Relaxed structures: I41/amd Sn(100) on P63/mcm Y5Ge3(10-10)

6 cells of Sn(100) on 2 of Y5Ge3(10-10), with [001] along [0001]; the film is strained by +0.7% and −3.2% in the plane and +1.5% along its normal. The learned potential PET-MAD placed the film on the substrate, for up to three pairs of terminations. DFT then relaxed up to 6 Å on each side of the interface, with the rest of the substrate held and the rest of the film rigid, and the same atoms of each slab alone.

The interface (Ge24Sn48Y40), relaxed in r2SCAN+rVV10:
112
Lattice="6.4154 0 0 0 16.9468 0 0 0 38.4" pbc="T T F"
Y 1.588 2.394 7.209
Y 4.815 6.081 7.213
Y 1.588 10.867 7.209
Y 4.815 14.554 7.213
Ge 4.81 3.244 7.417
Ge 1.603 5.221 7.421
Ge 4.81 11.718 7.417
Ge 1.603 13.694 7.421
Y 4.808 1.028 9.047
Y 4.808 9.502 9.047
Y 1.602 7.441 9.052
Y 1.602 15.914 9.052
Y 0.001 4.231 9.77
Y 3.21 4.238 9.766
Y 0.001 12.705 9.77
Y 3.21 12.711 9.766
Ge 1.612 1.65 10.062
Ge 4.816 6.821 10.064
Ge 1.612 10.124 10.062
Ge 4.816 15.295 10.064
Ge 4.813 2.555 11.74
Ge 1.607 5.917 11.741
Ge 4.813 11.028 11.74
Ge 1.607 14.39 11.741
Y 0 0 12.164
Y 3.208 0 12.164
Y 0 8.473 12.164
Y 3.208 8.473 12.164
Y 1.604 3.208 12.827
Y 4.811 5.266 12.827
Y 1.604 11.681 12.827
Y 4.811 13.739 12.827
Ge 1.604 0.904 14.61
Y 4.811 2.179 14.61
Y 1.604 6.295 14.61
Ge 4.811 7.57 14.61
Ge 1.604 9.377 14.61
Y 4.811 10.652 14.61
Y 1.604 14.768 14.61
Ge 4.811 16.043 14.61
Y 1.637 3.211 16.406
Y 4.784 5.266 16.406
Y 1.574 11.684 16.406
Y 4.842 13.739 16.406
Y 6.408 0.022 17.067
Y 0.006 8.46 17.067
Y 3.214 8.49 17.067
Y 3.201 16.928 17.066
Ge 4.754 2.574 17.501
Ge 1.657 5.904 17.5
Ge 4.863 11.047 17.5
Ge 1.546 14.377 17.5
Ge 1.604 1.667 18.993
Ge 4.821 6.813 18.995
Ge 1.608 10.14 18.994
Ge 4.807 15.286 18.995
Y 0.004 4.235 19.444
Y 3.204 12.715 19.445
Y 3.211 4.248 19.632
Y 6.412 12.713 19.632
Y 4.792 1.007 20.124
Y 1.617 7.475 20.126
Y 4.824 9.48 20.125
Y 1.584 15.948 20.125
Sn 2.343 2.44 22.101
Sn 4.049 6.041 22.13
Sn 0.851 10.915 22.112
Sn 5.56 14.514 22.12
Sn 5.283 3.245 22.245
Sn 1.113 5.242 22.248
Sn 4.327 11.717 22.246
Sn 2.082 13.715 22.248
Sn 0.213 0.441 22.612
Sn 6.19 8.044 22.613
Sn 2.984 8.916 22.613
Sn 3.424 16.519 22.612
Sn 2.218 2.773 25.203
Sn 5.365 2.956 25.201
Sn 1.027 5.547 25.204
Sn 4.181 5.733 25.209
Sn 0.979 11.246 25.205
Sn 4.246 11.429 25.202
Sn 2.168 14.021 25.203
Sn 5.429 14.206 25.207
Sn 4.268 0.09 25.315
Sn 2.133 8.414 25.316
Sn 5.344 8.563 25.315
Sn 1.063 16.887 25.315
Sn 0.616 0.011 28.238
Sn 3.824 0.011 28.238
Sn 2.578 2.834 28.239
Sn 5.785 2.834 28.239
Sn 0.616 5.66 28.238
Sn 3.824 5.66 28.238
Sn 2.578 8.483 28.239
Sn 5.785 8.483 28.239
Sn 0.616 11.309 28.238
Sn 3.824 11.309 28.238
Sn 2.578 14.132 28.239
Sn 5.785 14.132 28.239
Sn 0.931 0.014 31.21
Sn 4.139 0.014 31.21
Sn 2.266 2.84 31.212
Sn 5.473 2.84 31.212
Sn 0.931 5.663 31.21
Sn 4.139 5.663 31.21
Sn 2.266 8.489 31.212
Sn 5.473 8.489 31.212
Sn 0.931 11.312 31.21
Sn 4.139 11.312 31.21
Sn 2.266 14.138 31.212
Sn 5.473 14.138 31.212

The strained slab of I41/amd Sn(100) alone (Sn48), relaxed in r2SCAN+rVV10:
48
Lattice="6.4154 0 0 0 16.9468 0 0 0 22.4" pbc="T T F"
Sn 0.911 0.036 6.737
Sn 4.119 0.036 6.737
Sn 2.282 2.861 6.739
Sn 5.49 2.862 6.739
Sn 0.911 5.685 6.737
Sn 4.119 5.685 6.737
Sn 2.282 8.511 6.739
Sn 5.49 8.511 6.739
Sn 0.911 11.334 6.737
Sn 4.119 11.334 6.737
Sn 2.282 14.159 6.739
Sn 5.49 14.159 6.739
Sn 0.846 0.035 9.695
Sn 4.054 0.035 9.695
Sn 2.35 2.86 9.696
Sn 5.558 2.86 9.696
Sn 0.846 5.684 9.695
Sn 4.054 5.684 9.695
Sn 2.35 8.509 9.696
Sn 5.558 8.509 9.696
Sn 0.846 11.333 9.695
Sn 4.054 11.333 9.695
Sn 2.35 14.158 9.696
Sn 5.558 14.158 9.696
Sn 0.618 0.03 12.679
Sn 3.826 0.03 12.679
Sn 2.579 2.853 12.681
Sn 5.787 2.853 12.681
Sn 0.618 5.679 12.679
Sn 3.826 5.679 12.679
Sn 2.579 8.502 12.681
Sn 5.787 8.502 12.681
Sn 0.618 11.328 12.679
Sn 3.826 11.328 12.679
Sn 2.579 14.151 12.681
Sn 5.787 14.151 12.681
Sn 0.933 0.033 15.652
Sn 4.14 0.033 15.652
Sn 2.268 2.859 15.654
Sn 5.475 2.859 15.654
Sn 0.933 5.682 15.652
Sn 4.14 5.682 15.652
Sn 2.268 8.508 15.654
Sn 5.475 8.508 15.654
Sn 0.933 11.331 15.652
Sn 4.14 11.331 15.652
Sn 2.268 14.157 15.654
Sn 5.475 14.157 15.654

The interface (Ge24Sn48Y40), relaxed in r2SCAN+rVV10:
112
Lattice="6.4154 0 0 0 16.9468 0 0 0 38.4" pbc="T T F"
Ge 4.82 2.413 7.165
Ge 1.617 6.055 7.167
Ge 4.82 10.887 7.165
Ge 1.617 14.528 7.167
Y 3.206 0.006 7.565
Y 3.206 8.479 7.565
Y 6.414 8.466 7.566
Y 6.414 16.939 7.566
Y 1.584 3.263 7.99
Y 4.79 5.208 7.989
Y 1.584 11.736 7.99
Y 4.79 13.682 7.989
Ge 1.603 0.961 9.957
Y 4.806 2.175 9.978
Y 1.598 6.294 9.978
Ge 4.808 7.51 9.956
Ge 1.603 9.434 9.957
Y 4.806 10.648 9.978
Y 1.598 14.767 9.978
Ge 4.808 15.983 9.956
Y 1.599 3.218 11.732
Y 4.81 5.255 11.73
Y 1.599 11.691 11.732
Y 4.81 13.729 11.73
Y 0 0 12.4
Y 3.208 0 12.4
Y 0 8.473 12.4
Y 3.208 8.473 12.4
Ge 4.811 2.57 12.841
Ge 1.604 5.903 12.841
Ge 4.811 11.044 12.841
Ge 1.604 14.377 12.841
Ge 1.604 1.667 14.406
Ge 4.811 6.807 14.406
Ge 1.604 10.14 14.406
Ge 4.811 15.28 14.406
Y 0 4.237 14.846
Y 3.208 4.237 14.846
Y 0 12.71 14.846
Y 3.208 12.71 14.846
Y 4.829 1.035 15.522
Y 1.585 7.44 15.523
Y 4.796 9.508 15.521
Y 1.623 15.913 15.523
Y 1.659 2.075 17.259
Ge 4.782 3.308 17.29
Ge 1.633 5.167 17.29
Y 4.756 6.398 17.259
Y 1.548 10.549 17.259
Ge 4.842 11.781 17.29
Ge 1.574 13.64 17.29
Y 4.867 14.872 17.258
Y 4.901 1.075 19.291
Y 1.512 7.398 19.296
Y 4.722 9.549 19.291
Y 1.694 15.872 19.293
Y 0 4.237 19.7
Y 3.208 12.71 19.7
Y 3.208 4.237 19.841
Y 0.001 12.71 19.842
Ge 1.615 1.721 19.946
Ge 4.8 6.754 19.945
Ge 1.594 10.194 19.946
Ge 4.823 15.227 19.945
Sn 5.04 2.718 22.159
Sn 1.381 5.753 22.161
Sn 4.588 11.194 22.16
Sn 1.832 14.229 22.16
Sn 0.742 0.161 22.254
Sn 5.676 8.314 22.252
Sn 2.47 8.633 22.253
Sn 3.95 16.786 22.253
Sn 2.013 2.831 22.493
Sn 4.411 5.642 22.492
Sn 1.202 11.305 22.493
Sn 5.22 14.117 22.493
Sn 5.726 2.873 25.173
Sn 0.701 5.599 25.174
Sn 3.908 11.348 25.174
Sn 2.519 14.073 25.173
Sn 0.531 0.075 25.31
Sn 5.896 8.398 25.309
Sn 2.688 8.548 25.31
Sn 3.739 16.872 25.31
Sn 2.661 2.793 25.393
Sn 3.768 5.681 25.393
Sn 0.558 11.265 25.394
Sn 5.87 14.155 25.393
Sn 0.984 -0.001 28.301
Sn 4.192 -0.001 28.301
Sn 2.231 2.825 28.299
Sn 5.439 2.825 28.299
Sn 0.984 5.648 28.301
Sn 4.192 5.648 28.301
Sn 2.231 8.474 28.299
Sn 5.439 8.474 28.299
Sn 0.984 11.297 28.301
Sn 4.192 11.297 28.301
Sn 2.231 14.123 28.299
Sn 5.439 14.123 28.299
Sn 0.673 0.004 31.274
Sn 3.88 0.004 31.274
Sn 2.546 2.828 31.272
Sn 5.753 2.828 31.272
Sn 0.673 5.653 31.274
Sn 3.88 5.653 31.274
Sn 2.546 8.477 31.272
Sn 5.753 8.477 31.272
Sn 0.673 11.302 31.274
Sn 3.88 11.302 31.274
Sn 2.546 14.126 31.272
Sn 5.753 14.126 31.272

The interface (Ge24Sn48Y40), relaxed in r2SCAN+rVV10:
112
Lattice="6.4154 0 0 0 16.9468 0 0 0 38.4" pbc="T T F"
Y 4.81 1.106 7.13
Y 1.603 7.368 7.13
Y 4.81 9.579 7.13
Y 1.603 15.841 7.13
Y 0.002 4.241 7.715
Y 3.214 4.233 7.707
Y 0.002 12.714 7.715
Y 3.214 12.706 7.707
Ge 1.611 1.63 7.954
Ge 4.812 6.837 7.958
Ge 1.611 10.104 7.954
Ge 4.812 15.31 7.958
Ge 4.815 2.569 9.666
Ge 1.613 5.903 9.667
Ge 4.815 11.042 9.666
Ge 1.613 14.376 9.667
Y 0.001 -0.001 10.092
Y 3.21 0.003 10.091
Y 0.001 8.472 10.092
Y 3.21 8.476 10.091
Y 1.602 3.213 10.761
Y 4.809 5.261 10.76
Y 1.602 11.687 10.761
Y 4.809 13.735 10.76
Ge 1.604 0.904 12.532
Y 4.811 2.179 12.532
Y 1.604 6.295 12.532
Ge 4.811 7.57 12.532
Ge 1.604 9.377 12.532
Y 4.811 10.652 12.532
Y 1.604 14.768 12.532
Ge 4.811 16.043 12.532
Y 1.604 3.208 14.315
Y 4.811 5.266 14.315
Y 1.604 11.681 14.315
Y 4.811 13.739 14.315
Y 0 0 14.978
Y 3.208 0 14.978
Y 0 8.473 14.978
Y 3.208 8.473 14.978
Ge 4.778 2.541 15.409
Ge 1.635 5.935 15.41
Ge 4.843 11.015 15.408
Ge 1.569 14.409 15.409
Ge 1.6 1.671 16.988
Ge 4.815 6.809 16.998
Ge 1.609 10.144 16.989
Ge 4.809 15.283 16.991
Y 6.413 4.243 17.303
Y 3.207 12.72 17.299
Y 3.206 4.244 17.425
Y 0 12.716 17.424
Y 4.718 0.935 18.144
Y 4.908 9.411 18.141
Y 1.698 7.548 18.156
Y 1.509 16.023 18.154
Ge 4.822 3.248 19.61
Ge 1.589 5.228 19.614
Ge 4.799 11.728 19.605
Ge 1.618 13.707 19.615
Y 1.423 2.396 19.916
Y 4.981 6.075 19.946
Y 1.779 10.877 19.915
Y 4.628 14.56 19.929
Sn 3.07 0.029 21.139
Sn 0.162 8.479 21.123
Sn 3.387 8.503 21.087
Sn 6.268 16.937 21.116
Sn 5.754 2.779 22.291
Sn 0.667 5.631 22.285
Sn 3.879 11.282 22.277
Sn 2.552 14.144 22.295
Sn 2.866 2.685 22.636
Sn 3.527 5.974 22.735
Sn 0.354 11.103 22.656
Sn 6.086 14.313 22.673
Sn 2.358 8.26 25.322
Sn 2.168 2.594 25.418
Sn 5.464 2.647 25.392
Sn 1.038 5.481 25.422
Sn 5.566 8.353 25.381
Sn 1.117 11.06 25.422
Sn 4.232 11.138 25.396
Sn 2.24 13.96 25.414
Sn 5.351 14.03 25.446
Sn 0.932 16.747 25.366
Sn 4.124 16.823 25.379
Sn 4.361 5.535 25.467
Sn 2.613 2.673 28.401
Sn 5.821 2.673 28.401
Sn 0.652 5.499 28.4
Sn 3.859 5.499 28.4
Sn 2.613 8.322 28.401
Sn 5.821 8.322 28.401
Sn 0.652 11.148 28.4
Sn 3.859 11.148 28.4
Sn 2.613 13.971 28.401
Sn 5.821 13.971 28.401
Sn 0.652 16.797 28.4
Sn 3.859 16.797 28.4
Sn 2.301 2.679 31.374
Sn 5.509 2.679 31.374
Sn 0.966 5.502 31.372
Sn 4.174 5.502 31.372
Sn 2.301 8.328 31.374
Sn 5.509 8.328 31.374
Sn 0.966 11.151 31.372
Sn 4.174 11.151 31.372
Sn 2.301 13.977 31.374
Sn 5.509 13.977 31.374
Sn 0.966 16.8 31.372
Sn 4.174 16.8 31.372
